Relaxed point defects in SbBiSe3 (Pnma)

Each is one defect in a periodic cell, named by the atoms that it adds and removes. Nearby atoms may have rearranged, and its site needn't be the most stable one. Unless it was free, the lattice is the bulk crystal's, which may come from another functional.

One Sb vacancy (Bi12Sb11Se36, net moment 1 μB), relaxed in r2SCAN+rVV10:
59
Lattice="0 0 11.5755 12.0879 0 0 12.0879 12.1307 11.5755" pbc="T T T"
Se 1.085 0.968 1.747
Se 8.694 1.012 2.289
Se 2.725 0.994 3.49
Sb 6.478 1.012 3.729
Se 11.41 3.039 4.182
Se 7.519 3.031 5.221
Bi 13.821 3.085 5.384
Bi 10.244 1.037 6.068
Bi 10.253 5.044 6.066
Se 4.427 1.004 6.406
Se 16.552 5.064 6.439
Se 12.661 1.057 7.345
Se 12.696 5.035 7.309
Sb 17.707 7.066 7.831
Sb 5.474 3.028 7.856
Se 9.431 3.05 8.036
Se 9.458 7.078 8.025
Se 15.513 7.081 9.343
Se 3.3 3.025 9.423
Sb 11.592 3.037 9.465
Sb 11.601 7.102 9.529
Se 6.683 1.007 10.028
Se 6.659 5.033 10.037
Se 18.804 9.105 10.014
Se 10.669 1.053 11.036
Se 10.581 5.067 10.985
Se 10.568 9.129 10.982
Bi 4.258 0.97 11.227
Bi 16.321 5.088 11.245
Bi 16.365 9.089 11.218
Bi 7.901 7.066 11.947
Bi 20.005 11.118 11.947
Bi 7.9 3.02 11.964
Se 13.611 7.215 12.2
Se 13.668 11.074 12.213
Se 17.525 7.079 13.143
Se 17.549 11.109 13.15
Se 5.431 3.022 13.161
Sb 12.726 5.068 13.437
Sb 12.447 9.137 13.682
Se 8.671 5.048 13.865
Se 20.765 9.089 13.856
Se 14.778 5.072 15.094
Se 14.667 9.126 15.142
Sb 6.466 5.045 15.337
Sb 18.562 9.093 15.345
Se 11.444 7.062 15.791
Se 11.419 11.152 15.829
Se 7.555 7.069 16.773
Se 19.635 11.113 16.769
Bi 13.882 7.101 17.013
Bi 13.85 11.146 17.018
Bi 10.253 9.12 17.671
Se 16.585 9.075 17.987
Se 12.705 9.101 18.911
Sb 17.665 11.115 19.375
Se 21.528 11.146 19.606
Se 15.494 11.108 20.906
Sb 11.597 11.171 21.079
